Relaxed surfaces of ScBiSe3 (Pnma)

Miller indices refer to the conventional cell with roughly a = 9.5 Å, b = 4.0 Å, c = 13.9 Å. A slab's termination, or an adsorbate's site, needn't be the most stable one. Unless it was free, the lattice is the bulk crystal's, which may come from another functional.

A (102) slab (8 Bi, 8 Sc and 24 Se atoms), relaxed in r2SCAN+rVV10 with the first 18 atoms held:
40
Lattice="3.9776 0 0 0 23.8493 0 0 0 24.8444" pbc="T T F"
Se 2.983 19.72 10.385
Bi 2.983 4.809 10.509
Se 0.994 8.443 10.835
Se 0.994 12.903 10.876
Se 0.994 22.734 10.866
Sc 2.983 14.83 11.132
Se 0.994 16.624 11.079
Bi 2.983 10.314 11.167
Se 2.983 2.32 11.808
Se 0.994 5.44 13.037
Sc 0.994 16.779 13.712
Bi 0.994 21.295 13.677
Se 2.983 14.985 13.766
Se 2.983 8.875 13.978
Se 2.983 18.706 13.969
Se 2.983 23.166 14.009
Bi 0.994 2.951 14.335
Se 0.994 11.889 14.459
Se 0.994 21.249 7.427
Se 2.983 7.077 7.888
Sc 0.994 8.632 8.223
Bi 0.994 13.139 8.204
Se 2.983 0.829 8.344
Se 2.983 10.685 8.3
Se 2.983 15.071 8.344
Bi 0.994 18.925 8.724
Se 0.994 3.905 8.854
Sc 2.983 22.227 9.098
Sc 0.994 1.441 10.01
Sc 2.983 6.319 14.835
Sc 0.994 9.382 15.746
Se 2.983 3.855 15.99
Bi 2.983 12.685 16.121
Se 0.994 6.931 16.5
Se 0.994 16.538 16.5
Se 0.994 20.925 16.545
Bi 2.983 18.47 16.64
Sc 2.983 22.978 16.622
Se 0.994 0.683 16.956
Se 2.983 10.36 17.418

A (213) slab (20 Bi, 20 Sc and 60 Se atoms), relaxed in r2SCAN+rVV10 with the first 50 atoms held:
100
Lattice="12.618 0 0 -5.0949 16.4579 0 0 0 30.0547" pbc="T T F"
Bi 4.643 10.284 11.915
Se 7.237 11.197 11.985
Sc 4.45 15.284 12.029
Se -1.933 15.416 12.046
Se 4.087 2.688 12.396
Se 0.928 12.032 12.554
Se 1.854 15.763 12.904
Sc -4.529 15.895 12.921
Se 10.396 3.524 12.965
Bi 0.372 4.437 13.036
Bi -1.666 12.432 13.378
Se 4.316 13.02 13.457
Se 7.008 4.725 13.554
Sc 9.382 5.964 13.631
Se 3.147 6.029 13.747
Se -0.64 6.954 13.756
Sc 5.743 7.018 13.872
Se 8.118 8.257 13.949
Se 5.715 16.42 14.046
Bi 4.173 0.55 14.125
Bi 2.136 8.546 14.467
Se 4.729 9.459 14.537
Sc 1.942 13.546 14.581
Se 8.177 13.678 14.598
Se 1.58 0.95 14.948
Se -1.58 10.295 15.106
Se 7.889 1.786 15.517
Se -0.654 14.025 15.456
Sc 5.581 14.157 15.473
Bi 10.482 2.699 15.588
Bi 8.445 10.695 15.93
Se 1.809 11.283 16.009
Se 4.5 2.988 16.106
Sc 6.875 4.227 16.183
Se 0.64 4.291 16.299
Se 9.471 5.216 16.308
Sc 3.236 5.281 16.424
Se 5.61 6.52 16.501
Se 3.207 14.683 16.598
Bi -3.429 15.271 16.677
Bi -0.372 6.809 17.019
Se 2.222 7.722 17.09
Sc -0.566 11.808 17.133
Se 5.669 11.94 17.151
Se 6.595 15.671 17.5
Se 8.531 8.557 17.658
Se -3.162 12.287 18.008
Sc 3.073 12.419 18.026
Se 5.381 0.048 18.069
Bi 7.975 0.961 18.14
Se 5.93 15.958 7.299
Bi 3.592 16.159 8.35
Se 1.858 0.253 8.397
Sc 12.171 0.276 9.511
Se 5.578 0.778 9.537
Se 3.367 13.828 9.9
Sc 2.979 1.028 10.458
Se 9.527 1.115 10.488
Se 0.359 5.36 10.453
Bi 0.855 14.297 10.826
Bi 2.87 6.48 10.934
Se 9.441 6.498 11.01
Se 6.829 14.648 11.015
Se 5.658 7.782 11.194
Se 1.707 8.791 11.195
Se -2.006 10.034 11.193
Sc -0.897 7.727 11.28
Se 0.654 1.723 11.537
Sc 8.27 8.88 11.476
Bi 6.689 1.939 11.628
Se 1.911 1.343 18.486
Bi 5.979 9.477 18.504
Se -0.627 9.565 18.5
Se 10.829 2.548 18.744
Sc 4.276 2.473 18.751
Se 6.913 3.495 18.97
Sc 0.839 3.687 19.055
Se 3.186 4.837 19.064
Se 0.689 13.03 19.076
Bi 9.816 4.95 19.473
Sc -2.996 10.219 19.593
Bi 6.766 13.844 19.572
Se -0.336 6.073 19.676
Se 3.052 10.17 19.661
Se 4.09 13.937 20.102
Se 7.097 10.555 20.615
Sc 0.453 10.894 20.608
Bi 0.083 15.484 20.63
Se -2.412 14.708 20.669
Sc 1.837 0.695 20.981
Se 8.396 0.627 21.335
Sc 10.904 1.821 21.254
Se 4.339 1.671 21.379
Se 6.996 15.951 21.469
Se 0.598 2.967 21.611
Bi 7.199 2.911 21.698
Se -1.8 10.693 21.736
Bi 3.895 11.709 21.715
Se 9.686 4.13 22.113
Se 1.516 12.13 22.665

A (213) slab (28 Bi, 28 Sc and 84 Se atoms), relaxed in r2SCAN+rVV10 with the first 50 atoms held:
140
Lattice="12.618 0 0 -5.0949 16.4579 0 0 0 35.1589" pbc="T T F"
Bi 2.136 8.546 14.467
Se 4.729 9.459 14.537
Sc 1.942 13.546 14.581
Se 8.177 13.678 14.598
Se 1.58 0.95 14.948
Se -1.58 10.295 15.106
Se 7.889 1.786 15.517
Se -0.654 14.025 15.456
Sc 5.581 14.157 15.473
Bi 10.482 2.699 15.588
Bi 8.445 10.695 15.93
Se 1.809 11.283 16.009
Se 4.5 2.988 16.106
Sc 6.875 4.227 16.183
Se 0.64 4.291 16.299
Se 9.471 5.216 16.308
Sc 3.236 5.281 16.424
Se 5.61 6.52 16.501
Se 3.207 14.683 16.598
Bi -3.429 15.271 16.677
Bi -0.372 6.809 17.019
Se 2.222 7.722 17.09
Sc -0.566 11.808 17.133
Se 5.669 11.94 17.151
Se 6.595 15.671 17.5
Se 8.531 8.557 17.658
Se -3.162 12.287 18.008
Sc 3.073 12.419 18.026
Se 5.381 0.048 18.069
Bi 7.975 0.961 18.14
Bi 5.937 8.957 18.482
Se -0.699 9.545 18.561
Se 1.993 1.25 18.658
Sc 4.367 2.489 18.735
Se 10.75 2.553 18.851
Se 6.963 3.479 18.86
Sc 0.728 3.543 18.976
Se 3.102 4.782 19.053
Se 0.699 12.945 19.15
Bi 6.681 13.533 19.229
Bi 9.738 5.071 19.571
Se -0.286 5.984 19.642
Sc -3.073 10.071 19.685
Se 3.162 10.203 19.703
Se 4.087 13.933 20.053
Se 6.023 6.819 20.211
Se 6.949 10.55 20.56
Sc 0.566 10.682 20.578
Se -2.222 14.769 20.621
Bi 0.372 15.682 20.692
Se 6.046 15.837 7.218
Bi 3.702 16.175 8.242
Se 1.978 0.149 8.393
Sc 12.256 0.207 9.413
Se 5.639 0.833 9.463
Se 3.364 13.888 9.797
Se 9.692 1.107 10.366
Se 0.443 5.416 10.445
Sc 3.063 0.926 10.476
Bi 0.866 14.525 10.77
Bi 2.929 6.58 10.941
Se 6.966 14.577 10.947
Se 9.556 6.551 11.024
Se 5.827 7.851 11.227
Se -1.929 10.034 11.221
Se 1.765 8.888 11.285
Sc -0.758 7.713 11.435
Se 0.712 1.679 11.476
Bi 6.752 1.999 11.588
Sc 8.348 8.826 11.663
Sc 4.625 15.258 11.839
Bi 4.978 10.456 12.012
Se 7.468 11.228 12.146
Se -1.929 15.331 12.123
Se 4.18 2.63 12.352
Se 0.969 12.211 12.423
Se 1.96 15.913 12.848
Se 10.385 3.463 12.939
Bi 0.365 4.247 12.92
Sc -4.566 15.863 12.947
Bi -1.668 12.206 13.164
Se 4.291 13.084 13.419
Se 7.002 4.712 13.52
Sc 9.393 5.895 13.592
Se 3.213 6.028 13.663
Sc 5.841 7.047 13.849
Se -0.61 6.845 13.866
Se 5.684 16.406 14.012
Bi 4.141 0.515 14.184
Se 8.207 8.168 14.164
Bi 3.473 7.226 21.101
Se 9.464 7.832 21.133
Sc 1.828 0.793 21.217
Se 7.019 15.981 21.228
Se 4.429 1.737 21.413
Se 8.243 0.899 21.466
Sc 10.874 1.833 21.607
Se 0.633 3.065 21.635
Se -1.793 11.167 21.737
Bi 4.165 11.812 21.814
Bi 7.245 3.444 22.155
Se 9.844 4.292 22.201
Sc 7.055 8.328 22.201
Se 0.674 8.475 22.422
Se 1.551 12.164 22.637
Se 3.456 5.174 22.948
Se 4.482 8.929 23.056
Se 7.816 13.022 23.143
Sc -1.932 8.893 23.223
Bi -2.178 13.71 23.191
Se 4.413 14.345 23.579
Se 6.936 6.148 23.666
Bi 0.93 6.062 23.775
Se 0.714 15.514 23.822
Sc 6.797 15.485 23.87
Se -3.171 16.378 24.035
Sc 8.425 0.242 24.166
Se 10.793 1.367 24.238
Se 8.285 9.571 24.164
Bi 4.769 1.448 24.545
Se 7.222 2.62 24.789
Sc 4.595 6.907 24.758
Bi 1.763 10.385 24.771
Se -2.002 6.708 24.911
Se -0.926 10.478 25.256
Se 5.148 11.239 25.741
Bi 7.649 12.01 25.723
Se 2.086 7.228 25.836
Sc 8.033 7.497 25.763
Sc 4.318 13.695 26.077
Sc 0.751 14.805 26.336
Se -1.739 13.587 26.433
Se 6.819 14.637 26.489
Se 1.969 12.492 26.638
Bi -2.934 15.888 26.749
Se 3.069 15.951 26.711
Se 5.784 7.331 26.904
Bi -1.18 8.32 26.931
Se 4.647 0.646 27.19
Se 9.044 8.823 27.795
